Relaxed structures: Fm-3m GeTe(110) on Pna21 ZnCl2(010)

3 cells of GeTe(110) on 2 of ZnCl2(010), with [001] along [001]; the film is strained by +1.9% and +1.0% in the plane and −0.5% along its normal. The learned potential PET-MAD placed the film on the substrate, for up to three pairs of terminations. DFT then relaxed up to 6 Å on each side of the interface, with the rest of the substrate held and the rest of the film rigid, and the same atoms of each slab alone.

The interface (40 Cl, 33 Ge, 33 Te and 20 Zn atoms), relaxed in r2SCAN+rVV10:
126
Lattice="6.0558 0 0 0 12.7346 0 0 0 56" pbc="T T F"
Cl 0.786 3.21 7.31
Cl 0.786 9.578 7.31
Cl 3.706 5.823 7.832
Cl 3.706 12.19 7.832
Zn 2.578 3.917 8.149
Zn 2.578 10.285 8.149
Cl 3.825 2.721 9.618
Cl 3.825 9.088 9.618
Cl 0.764 0.401 9.692
Zn 3.042 0.617 9.687
Cl 0.764 6.768 9.692
Zn 3.042 6.984 9.687
Cl 0.75 3.685 11.636
Zn 0.004 5.832 11.613
Cl 3.786 5.943 11.578
Cl 0.75 10.053 11.636
Zn 0.004 12.199 11.613
Cl 3.786 12.31 11.578
Cl 0.754 0.51 13.489
Zn 6.044 2.644 13.509
Cl 3.771 2.719 13.496
Cl 0.754 6.878 13.489
Zn 6.044 9.011 13.509
Cl 3.771 9.087 13.496
Cl 0.743 3.648 15.401
Zn 3.016 3.723 15.388
Cl 3.781 5.857 15.409
Cl 0.743 10.015 15.401
Zn 3.016 10.09 15.388
Cl 3.781 12.224 15.409
Cl 0.743 0.464 17.261
Zn 3.016 0.539 17.275
Cl 3.781 2.673 17.254
Cl 0.743 6.832 17.261
Zn 3.016 6.907 17.275
Cl 3.781 9.041 17.254
Cl 0.754 3.694 19.174
Zn 6.044 5.828 19.153
Cl 3.771 5.903 19.167
Cl 0.754 10.061 19.174
Zn 6.044 12.195 19.153
Cl 3.771 12.27 19.167
Cl 0.684 0.516 21.044
Cl 3.642 2.64 20.988
Zn 5.916 2.635 20.984
Cl 0.746 6.855 21.042
Cl 3.898 9.248 20.999
Zn 0.106 9.023 21.087
Zn 2.806 3.648 22.831
Cl 0.531 3.657 22.894
Cl 3.63 5.737 23.032
Cl 0.959 10.002 22.959
Zn 3.214 10.031 23.016
Cl 4.07 12.107 23.467
Cl 4.272 8.672 24.497
Cl 3.342 2.678 24.803
Zn 3.345 6.657 25.119
Zn 3.199 0.407 25.29
Cl 1.103 7.062 25.488
Cl 1.128 12.272 25.597
Te 4.133 5.551 27.378
Ge 0.843 5.581 27.542
Te 4.159 0.985 27.717
Ge 0.75 9.701 27.739
Te 4.069 9.761 27.664
Ge 0.844 1.067 27.771
Ge 3.902 7.588 29.367
Te 1.055 7.549 29.535
Ge 3.905 11.656 29.615
Te 1.039 3.298 29.728
Te 1.06 11.742 29.657
Ge 3.818 3.239 29.768
Te 4.08 1.234 31.819
Ge 0.788 1.288 31.845
Te 4.084 5.389 31.814
Ge 0.771 5.34 31.863
Te 4.092 9.626 31.883
Ge 0.763 9.666 31.986
Te 1.01 3.289 33.901
Ge 4.038 3.289 33.901
Te 1.01 7.533 33.901
Ge 4.038 7.533 33.901
Te 1.01 11.778 33.901
Ge 4.038 11.778 33.901
Ge 1.01 1.166 35.991
Te 4.038 1.166 35.991
Ge 1.01 5.411 35.991
Te 4.038 5.411 35.991
Ge 1.01 9.656 35.991
Te 4.038 9.656 35.991
Te 1.01 3.289 38.082
Ge 4.038 3.289 38.082
Te 1.01 7.533 38.082
Ge 4.038 7.533 38.082
Te 1.01 11.778 38.082
Ge 4.038 11.778 38.082
Ge 1.01 1.166 40.173
Te 4.038 1.166 40.173
Ge 1.01 5.411 40.173
Te 4.038 5.411 40.173
Ge 1.01 9.656 40.173
Te 4.038 9.656 40.173
Te 1.01 3.289 42.264
Ge 4.038 3.289 42.264
Te 1.01 7.533 42.264
Ge 4.038 7.533 42.264
Te 1.01 11.778 42.264
Ge 4.038 11.778 42.264
Ge 0.772 1.168 44.215
Ge 0.772 5.413 44.215
Ge 0.772 9.658 44.215
Te 4.113 1.167 44.284
Te 4.113 5.412 44.284
Te 4.113 9.657 44.284
Te 1.085 3.291 46.579
Te 1.085 7.536 46.579
Te 1.085 11.781 46.579
Ge 3.936 3.298 46.77
Ge 3.936 7.543 46.77
Ge 3.936 11.788 46.77
Ge 0.814 1.169 48.397
Ge 0.814 5.414 48.397
Ge 0.814 9.658 48.397
Te 4.143 1.171 48.634
Te 4.143 5.416 48.634
Te 4.143 9.661 48.634

The strained slab of Fm-3m GeTe(110) alone (33 Ge and 33 Te atoms), relaxed in r2SCAN+rVV10:
66
Lattice="6.0558 0 0 0 12.7346 0 0 0 34.56" pbc="T T F"
Te 4.1 1.172 6.805
Te 4.1 5.417 6.805
Te 4.1 9.662 6.805
Ge 0.733 1.171 7.027
Ge 0.733 5.416 7.027
Ge 0.733 9.661 7.027
Ge 3.906 3.296 8.665
Ge 3.906 7.541 8.665
Ge 3.906 11.786 8.665
Te 1.041 3.293 8.857
Te 1.04 7.538 8.857
Te 1.04 11.783 8.857
Te 4.073 1.17 11.053
Te 4.073 5.415 11.053
Te 4.072 9.659 11.053
Ge 0.73 1.169 11.156
Ge 0.73 5.414 11.156
Ge 0.73 9.658 11.156
Te 0.979 3.292 13.098
Ge 4.007 3.292 13.098
Te 0.979 7.537 13.098
Ge 4.007 7.537 13.098
Te 0.979 11.782 13.098
Ge 4.007 11.782 13.098
Ge 0.979 1.169 15.189
Te 4.007 1.169 15.189
Ge 0.979 5.414 15.189
Te 4.007 5.414 15.189
Ge 0.979 9.659 15.189
Te 4.007 9.659 15.189
Te 0.979 3.292 17.28
Ge 4.007 3.292 17.28
Te 0.979 7.537 17.28
Ge 4.007 7.537 17.28
Te 0.979 11.782 17.28
Ge 4.007 11.782 17.28
Ge 0.979 1.169 19.371
Te 4.007 1.169 19.371
Ge 0.979 5.414 19.371
Te 4.007 5.414 19.371
Ge 0.979 9.659 19.371
Te 4.007 9.659 19.371
Te 0.979 3.292 21.462
Ge 4.007 3.292 21.462
Te 0.979 7.537 21.462
Ge 4.007 7.537 21.462
Te 0.979 11.782 21.462
Ge 4.007 11.782 21.462
Ge 0.742 1.172 23.413
Ge 0.742 5.416 23.413
Ge 0.742 9.661 23.413
Te 4.083 1.171 23.482
Te 4.083 5.416 23.482
Te 4.083 9.661 23.482
Te 1.055 3.294 25.777
Te 1.055 7.539 25.777
Te 1.055 11.784 25.777
Ge 3.906 3.302 25.968
Ge 3.906 7.547 25.968
Ge 3.906 11.791 25.968
Ge 0.784 1.172 27.595
Ge 0.784 5.417 27.595
Ge 0.784 9.662 27.595
Te 4.113 1.174 27.832
Te 4.113 5.419 27.832
Te 4.113 9.664 27.832

The interface (40 Cl, 33 Ge, 33 Te and 20 Zn atoms), relaxed in r2SCAN+rVV10:
126
Lattice="6.0558 0 0 0 12.7346 0 0 0 56" pbc="T T F"
Cl 3.925 2.832 7.498
Cl 3.925 9.199 7.498
Cl 0.866 0.463 7.738
Cl 0.866 6.831 7.738
Zn 2.947 1.141 8.266
Zn 2.947 7.508 8.266
Zn 0.008 5.844 9.6
Cl 3.795 5.902 9.605
Zn 0.008 12.212 9.6
Cl 3.795 12.269 9.605
Cl 0.779 3.71 9.697
Cl 0.779 10.078 9.697
Cl 0.765 0.525 11.488
Cl 3.779 2.723 11.547
Cl 0.765 6.892 11.488
Cl 3.779 9.091 11.547
Zn 0.001 2.659 11.551
Zn 0.001 9.026 11.551
Zn 3.016 3.723 13.442
Zn 3.016 10.09 13.442
Cl 0.743 3.648 13.455
Cl 3.781 5.857 13.463
Cl 0.743 10.015 13.455
Cl 3.781 12.224 13.463
Cl 0.743 0.464 15.315
Zn 3.016 0.539 15.329
Cl 3.781 2.673 15.308
Cl 0.743 6.832 15.315
Zn 3.016 6.907 15.329
Cl 3.781 9.041 15.308
Cl 0.754 3.694 17.228
Zn 6.044 5.828 17.207
Cl 3.771 5.903 17.221
Cl 0.754 10.061 17.228
Zn 6.044 12.195 17.207
Cl 3.771 12.27 17.221
Cl 0.754 0.51 19.073
Zn 6.044 2.644 19.094
Cl 3.771 2.719 19.081
Cl 0.754 6.878 19.073
Zn 6.044 9.011 19.094
Cl 3.771 9.087 19.081
Cl 3.766 5.817 20.902
Cl 0.745 3.58 21.024
Zn 3.022 3.683 21.003
Cl 0.746 10.023 20.986
Zn 3.018 10.064 20.994
Cl 3.658 12.244 20.995
Zn 3.091 6.878 22.794
Cl 3.917 8.988 22.771
Zn 2.929 0.507 22.892
Cl 3.773 2.612 22.86
Cl 0.834 6.857 22.919
Cl 0.724 0.572 23.467
Cl 3.944 5.748 24.556
Cl 3.756 12.064 24.648
Cl 1.05 9.727 24.787
Zn 5.987 11.581 24.774
Zn 0.11 6.133 24.969
Cl 1.252 4.156 25.081
Ge 1.976 3.029 27.26
Te 5.789 7.173 27.367
Te 5.368 2.813 27.48
Ge 2.437 7.244 27.564
Te 5.694 11.543 27.593
Ge 2.349 11.412 27.703
Ge 5.368 4.983 29.205
Te 2.527 5.042 29.265
Te 2.537 0.763 29.527
Ge 5.366 0.908 29.451
Te 2.631 9.271 29.514
Ge 5.472 9.422 29.507
Te 5.598 2.943 31.704
Te 5.61 7.173 31.664
Te 5.609 11.343 31.661
Ge 2.329 11.52 31.68
Ge 2.268 2.92 31.763
Ge 2.274 7.194 31.785
Te 2.522 0.793 33.716
Ge 5.55 0.793 33.716
Te 2.522 5.038 33.716
Ge 5.55 5.038 33.716
Te 2.522 9.283 33.716
Ge 5.55 9.283 33.716
Ge 2.522 2.916 35.807
Te 5.55 2.916 35.807
Ge 2.522 7.161 35.807
Te 5.55 7.161 35.807
Ge 2.522 11.405 35.807
Te 5.55 11.405 35.807
Te 2.522 0.793 37.898
Ge 5.55 0.793 37.898
Te 2.522 5.038 37.898
Ge 5.55 5.038 37.898
Te 2.522 9.283 37.898
Ge 5.55 9.283 37.898
Ge 2.522 2.916 39.989
Te 5.55 2.916 39.989
Ge 2.522 7.161 39.989
Te 5.55 7.161 39.989
Ge 2.522 11.405 39.989
Te 5.55 11.405 39.989
Te 2.522 0.793 42.08
Ge 5.55 0.793 42.08
Te 2.522 5.038 42.08
Ge 5.55 5.038 42.08
Te 2.522 9.283 42.08
Ge 5.55 9.283 42.08
Ge 2.285 2.918 44.031
Ge 2.285 7.163 44.031
Ge 2.285 11.407 44.031
Te 5.626 2.917 44.1
Te 5.626 7.162 44.1
Te 5.626 11.407 44.1
Te 2.598 0.796 46.394
Te 2.598 5.041 46.394
Te 2.598 9.285 46.394
Ge 5.449 0.803 46.586
Ge 5.449 5.048 46.586
Ge 5.449 9.293 46.586
Ge 2.327 2.918 48.212
Ge 2.327 7.163 48.212
Ge 2.327 11.408 48.212
Te 5.656 2.921 48.449
Te 5.656 7.165 48.449
Te 5.656 11.41 48.449
